Relaxed structures from a DFT study of CH3Cl adsorbed on Al-terminated Al3Ta(110)

They can include metastable forms and reference structures, such as a clean host or a free molecule. Learned potentials proposed many of the starting structures, and made any amorphous part.

A slab (Al66CClH3Ta18), relaxed in rev-vdW-DF2 with the first 48 atoms held:
89
Lattice="10.8783 0 0 -2.7196 12.8247 0 0 0 25" pbc="T T F"
Al 1.36 2.138 6
Al 4.079 2.138 6
Al 6.799 2.138 6
Al 9.518 2.138 6
Al -1.36 6.412 6
Al 1.36 6.412 6
Al 4.079 6.412 6
Al 6.799 6.412 6
Al -1.36 10.687 6
Al 1.36 10.687 6
Al 4.079 10.687 6
Al 6.799 10.687 6
Al 0 0 7.36
Ta 2.72 0 7.36
Al 5.439 0 7.36
Ta 8.159 0 7.36
Ta 0 4.275 7.36
Al 2.72 4.275 7.36
Ta 5.439 4.275 7.36
Al 8.159 4.275 7.36
Al 0 8.55 7.36
Ta 2.72 8.55 7.36
Al 5.439 8.55 7.36
Ta 8.159 8.55 7.36
Al 1.36 2.138 8.72
Al 4.079 2.138 8.72
Al 6.799 2.138 8.72
Al 9.518 2.138 8.72
Al -1.36 6.412 8.72
Al 1.36 6.412 8.72
Al 4.079 6.412 8.72
Al 6.799 6.412 8.72
Al -1.36 10.687 8.72
Al 1.36 10.687 8.72
Al 4.079 10.687 8.72
Al 6.799 10.687 8.72
Ta 0 0 10.079
Al 2.72 0 10.079
Ta 5.439 0 10.079
Al 8.159 0 10.079
Al 0 4.275 10.079
Ta 2.72 4.275 10.079
Al 5.439 4.275 10.079
Ta 8.159 4.275 10.079
Ta 0 8.55 10.079
Al 2.72 8.55 10.079
Ta 5.439 8.55 10.079
Al 8.159 8.55 10.079
Al 1.36 2.137 11.411
Al 4.079 2.136 11.413
Al 6.8 2.137 11.414
Al 9.518 2.139 11.413
Al -1.359 6.412 11.412
Al 1.359 6.411 11.405
Al 4.08 6.412 11.41
Al 6.8 6.413 11.406
Al -1.359 10.685 11.414
Al 1.359 10.688 11.413
Al 4.08 10.689 11.412
Al 6.799 10.687 11.412
Ta 8.159 -0.001 12.789
Ta 0.002 4.282 12.791
Ta 5.44 4.275 12.789
Ta 8.158 8.541 12.791
Ta 2.72 8.551 12.788
Ta 0 12.823 12.789
Al 5.439 0 13.004
Al 2.723 4.271 12.998
Al 8.161 4.284 13.014
Al -0.002 8.545 13.012
Al 5.437 8.554 12.997
Al -2.719 12.822 13.005
Al 1.358 2.138 14.047
Al 9.518 2.135 14.048
Al 1.372 6.411 14.025
Al 4.08 6.412 14.049
Al 6.789 6.421 14.033
Al 4.081 10.688 14.05
Al 6.802 10.682 14.05
Al 4.079 2.137 14.051
Al 6.801 2.138 14.053
Al -1.358 6.413 14.083
Al -1.36 10.683 14.053
Al 1.358 10.687 14.051
H -0.02 4.459 16.39
Cl 9.442 6.309 16.842
C -0.346 4.946 17.318
H 9.948 4.266 17.945
H 0.499 5.373 17.865

A slab (Al66CClH3Ta18), relaxed in rev-vdW-DF2 with the first 48 atoms held:
89
Lattice="10.8783 0 0 -2.7196 12.8247 0 0 0 25" pbc="T T F"
Al 1.36 2.138 6
Al 4.079 2.138 6
Al 6.799 2.138 6
Al 9.518 2.138 6
Al -1.36 6.412 6
Al 1.36 6.412 6
Al 4.079 6.412 6
Al 6.799 6.412 6
Al -1.36 10.687 6
Al 1.36 10.687 6
Al 4.079 10.687 6
Al 6.799 10.687 6
Al 0 0 7.36
Ta 2.72 0 7.36
Al 5.439 0 7.36
Ta 8.159 0 7.36
Ta 0 4.275 7.36
Al 2.72 4.275 7.36
Ta 5.439 4.275 7.36
Al 8.159 4.275 7.36
Al 0 8.55 7.36
Ta 2.72 8.55 7.36
Al 5.439 8.55 7.36
Ta 8.159 8.55 7.36
Al 1.36 2.138 8.72
Al 4.079 2.138 8.72
Al 6.799 2.138 8.72
Al 9.518 2.138 8.72
Al -1.36 6.412 8.72
Al 1.36 6.412 8.72
Al 4.079 6.412 8.72
Al 6.799 6.412 8.72
Al -1.36 10.687 8.72
Al 1.36 10.687 8.72
Al 4.079 10.687 8.72
Al 6.799 10.687 8.72
Ta 0 0 10.079
Al 2.72 0 10.079
Ta 5.439 0 10.079
Al 8.159 0 10.079
Al 0 4.275 10.079
Ta 2.72 4.275 10.079
Al 5.439 4.275 10.079
Ta 8.159 4.275 10.079
Ta 0 8.55 10.079
Al 2.72 8.55 10.079
Ta 5.439 8.55 10.079
Al 8.159 8.55 10.079
Al 1.361 2.139 11.413
Al 4.079 2.137 11.414
Al 6.799 2.136 11.411
Al 9.518 2.137 11.413
Al -1.359 6.411 11.405
Al 1.36 6.412 11.413
Al 4.078 6.414 11.404
Al 6.799 6.413 11.412
Al -1.359 10.687 11.415
Al 1.359 10.686 11.412
Al 4.08 10.688 11.413
Al 6.799 10.688 11.411
Ta 2.72 0.001 12.79
Ta 8.159 0.001 12.788
Ta -0.001 4.283 12.79
Ta 5.439 4.273 12.788
Ta 2.721 8.542 12.791
Ta 8.159 8.55 12.79
Al 0 0.002 13.005
Al 5.44 0.001 13.002
Al 2.718 4.28 13.012
Al 8.156 4.27 12.998
Al 0.002 8.541 13.014
Al 5.442 8.554 12.998
Al 6.801 2.137 14.05
Al 4.091 6.414 14.027
Al 6.799 6.412 14.049
Al 9.508 6.403 14.032
Al 1.359 10.689 14.048
Al 4.079 10.687 14.048
Al 1.359 2.142 14.052
Al 4.079 2.138 14.05
Al 9.52 2.142 14.05
Al 1.361 6.411 14.082
Al -1.359 10.687 14.052
Al 6.799 10.688 14.051
H 2.682 8.365 16.391
Cl 1.274 6.508 16.844
C 2.313 7.91 17.32
H 3.133 7.523 17.932
H 1.684 8.607 17.883

A slab (Al66CClH3Ta18), relaxed in rev-vdW-DF2 with the first 48 atoms held:
89
Lattice="10.8783 0 0 -2.7196 12.8247 0 0 0 25" pbc="T T F"
Al 1.36 2.138 6
Al 4.079 2.138 6
Al 6.799 2.138 6
Al 9.518 2.138 6
Al -1.36 6.412 6
Al 1.36 6.412 6
Al 4.079 6.412 6
Al 6.799 6.412 6
Al -1.36 10.687 6
Al 1.36 10.687 6
Al 4.079 10.687 6
Al 6.799 10.687 6
Al 0 0 7.36
Ta 2.72 0 7.36
Al 5.439 0 7.36
Ta 8.159 0 7.36
Ta 0 4.275 7.36
Al 2.72 4.275 7.36
Ta 5.439 4.275 7.36
Al 8.159 4.275 7.36
Al 0 8.55 7.36
Ta 2.72 8.55 7.36
Al 5.439 8.55 7.36
Ta 8.159 8.55 7.36
Al 1.36 2.138 8.72
Al 4.079 2.138 8.72
Al 6.799 2.138 8.72
Al 9.518 2.138 8.72
Al -1.36 6.412 8.72
Al 1.36 6.412 8.72
Al 4.079 6.412 8.72
Al 6.799 6.412 8.72
Al -1.36 10.687 8.72
Al 1.36 10.687 8.72
Al 4.079 10.687 8.72
Al 6.799 10.687 8.72
Ta 0 0 10.079
Al 2.72 0 10.079
Ta 5.439 0 10.079
Al 8.159 0 10.079
Al 0 4.275 10.079
Ta 2.72 4.275 10.079
Al 5.439 4.275 10.079
Ta 8.159 4.275 10.079
Ta 0 8.55 10.079
Al 2.72 8.55 10.079
Ta 5.439 8.55 10.079
Al 8.159 8.55 10.079
Al 1.36 2.136 11.404
Al 4.08 2.137 11.413
Al 6.798 2.139 11.405
Al 9.519 2.138 11.412
Al -1.36 6.413 11.411
Al 1.36 6.413 11.415
Al 4.079 6.411 11.412
Al 6.799 6.413 11.413
Al -1.36 10.687 11.413
Al 1.36 10.689 11.413
Al 4.079 10.687 11.414
Al 6.799 10.686 11.411
Ta 2.718 0.009 12.79
Ta 0 4.275 12.79
Ta 5.44 4.268 12.791
Ta 2.719 8.551 12.79
Ta 8.159 8.551 12.788
Ta 5.439 12.823 12.788
Al 5.437 0.005 13.012
Al 2.721 4.266 13.014
Al 8.161 4.279 12.999
Al 0 8.552 13.006
Al 5.439 8.551 13.002
Al 8.156 12.82 12.998
Al 1.349 2.128 14.031
Al 6.809 2.139 14.029
Al 9.518 2.137 14.049
Al 4.078 6.415 14.047
Al 6.798 6.412 14.048
Al 4.079 2.136 14.082
Al -1.36 6.414 14.051
Al 1.36 6.412 14.053
Al -1.358 10.692 14.05
Al 1.358 10.692 14.052
Al 4.079 10.688 14.05
Al 6.8 10.687 14.05
H 5.374 4.114 16.383
Cl 3.98 2.251 16.85
C 4.955 3.702 17.311
H 4.277 4.414 17.79
H 5.74 3.369 17.996

A slab (Al66CClH3Ta18), relaxed in rev-vdW-DF2 with the first 48 atoms held:
89
Lattice="10.8783 0 0 -2.7196 12.8247 0 0 0 25" pbc="T T F"
Al 1.36 2.138 6
Al 4.079 2.138 6
Al 6.799 2.138 6
Al 9.518 2.138 6
Al -1.36 6.412 6
Al 1.36 6.412 6
Al 4.079 6.412 6
Al 6.799 6.412 6
Al -1.36 10.687 6
Al 1.36 10.687 6
Al 4.079 10.687 6
Al 6.799 10.687 6
Al 0 0 7.36
Ta 2.72 0 7.36
Al 5.439 0 7.36
Ta 8.159 0 7.36
Ta 0 4.275 7.36
Al 2.72 4.275 7.36
Ta 5.439 4.275 7.36
Al 8.159 4.275 7.36
Al 0 8.55 7.36
Ta 2.72 8.55 7.36
Al 5.439 8.55 7.36
Ta 8.159 8.55 7.36
Al 1.36 2.138 8.72
Al 4.079 2.138 8.72
Al 6.799 2.138 8.72
Al 9.518 2.138 8.72
Al -1.36 6.412 8.72
Al 1.36 6.412 8.72
Al 4.079 6.412 8.72
Al 6.799 6.412 8.72
Al -1.36 10.687 8.72
Al 1.36 10.687 8.72
Al 4.079 10.687 8.72
Al 6.799 10.687 8.72
Ta 0 0 10.079
Al 2.72 0 10.079
Ta 5.439 0 10.079
Al 8.159 0 10.079
Al 0 4.275 10.079
Ta 2.72 4.275 10.079
Al 5.439 4.275 10.079
Ta 8.159 4.275 10.079
Ta 0 8.55 10.079
Al 2.72 8.55 10.079
Ta 5.439 8.55 10.079
Al 8.159 8.55 10.079
Al 1.359 2.136 11.413
Al 4.08 2.138 11.413
Al 6.799 2.139 11.411
Al 9.519 2.138 11.414
Al -1.359 6.414 11.411
Al 1.359 6.412 11.415
Al 4.079 6.411 11.411
Al 6.799 6.412 11.413
Al -1.36 10.688 11.413
Al 1.359 10.688 11.404
Al 4.079 10.687 11.412
Al 6.8 10.686 11.405
Ta 8.159 0.001 12.788
Ta 0 4.273 12.79
Ta 5.439 4.274 12.788
Ta 2.719 8.55 12.79
Ta 8.158 8.557 12.791
Ta 0.001 12.816 12.79
Al 5.442 0.004 12.998
Al 2.719 4.273 13.005
Al 8.158 4.273 13.002
Al 5.437 8.546 12.999
Al -0.002 8.558 13.014
Al -2.718 12.819 13.012
Al -1.359 6.409 14.046
Al 6.799 6.412 14.047
Al 1.371 10.696 14.032
Al 4.08 10.688 14.049
Al 6.789 10.685 14.03
Al 1.361 2.133 14.052
Al 4.078 2.132 14.05
Al 6.797 2.138 14.05
Al 9.519 2.137 14.05
Al 1.359 6.412 14.053
Al 4.08 6.411 14.051
Al -1.36 10.689 14.082
H 8.246 8.697 16.378
Cl -1.268 10.582 16.851
C 8.702 9.083 17.299
H -1.454 8.373 17.712
H 7.945 9.364 18.038

A slab (Al66CClH3Ta18), relaxed in rev-vdW-DF2 with the first 48 atoms held:
89
Lattice="10.8783 0 0 -2.7196 12.8247 0 0 0 25" pbc="T T F"
Al 1.36 2.138 6
Al 4.079 2.138 6
Al 6.799 2.138 6
Al 9.518 2.138 6
Al -1.36 6.412 6
Al 1.36 6.412 6
Al 4.079 6.412 6
Al 6.799 6.412 6
Al -1.36 10.687 6
Al 1.36 10.687 6
Al 4.079 10.687 6
Al 6.799 10.687 6
Al 0 0 7.36
Ta 2.72 0 7.36
Al 5.439 0 7.36
Ta 8.159 0 7.36
Ta 0 4.275 7.36
Al 2.72 4.275 7.36
Ta 5.439 4.275 7.36
Al 8.159 4.275 7.36
Al 0 8.55 7.36
Ta 2.72 8.55 7.36
Al 5.439 8.55 7.36
Ta 8.159 8.55 7.36
Al 1.36 2.138 8.72
Al 4.079 2.138 8.72
Al 6.799 2.138 8.72
Al 9.518 2.138 8.72
Al -1.36 6.412 8.72
Al 1.36 6.412 8.72
Al 4.079 6.412 8.72
Al 6.799 6.412 8.72
Al -1.36 10.687 8.72
Al 1.36 10.687 8.72
Al 4.079 10.687 8.72
Al 6.799 10.687 8.72
Ta 0 0 10.079
Al 2.72 0 10.079
Ta 5.439 0 10.079
Al 8.159 0 10.079
Al 0 4.275 10.079
Ta 2.72 4.275 10.079
Al 5.439 4.275 10.079
Ta 8.159 4.275 10.079
Ta 0 8.55 10.079
Al 2.72 8.55 10.079
Ta 5.439 8.55 10.079
Al 8.159 8.55 10.079
Al 1.359 2.136 11.411
Al 4.079 2.137 11.413
Al 6.799 2.139 11.412
Al 9.518 2.137 11.415
Al -1.36 6.413 11.405
Al 1.359 6.412 11.412
Al 4.08 6.411 11.404
Al 6.799 6.412 11.413
Al -1.36 10.688 11.413
Al 1.359 10.688 11.411
Al 4.08 10.688 11.414
Al 6.798 10.685 11.413
Ta 2.719 -0.001 12.788
Ta -0.001 4.275 12.79
Ta 5.437 4.282 12.791
Ta 8.16 8.541 12.79
Ta 2.72 8.551 12.788
Ta 5.439 12.823 12.79
Al 5.439 -0.001 13.002
Al 2.717 4.271 12.999
Al 8.157 4.284 13.014
Al 5.441 8.545 13.011
Al 0.003 8.554 12.998
Al -2.72 12.823 13.005
Al 4.08 2.138 14.048
Al 6.799 2.135 14.048
Al -1.35 6.421 14.032
Al 1.36 6.413 14.049
Al 4.068 6.411 14.027
Al 1.358 10.688 14.05
Al 1.36 2.136 14.051
Al 9.518 2.138 14.052
Al 6.798 6.414 14.082
Al -1.362 10.682 14.05
Al 4.08 10.687 14.05
Al 6.8 10.683 14.052
H 5.483 4.452 16.388
Cl 6.876 6.318 16.846
C 5.861 4.897 17.318
H 6.507 4.2 17.86
H 5.047 5.266 17.948
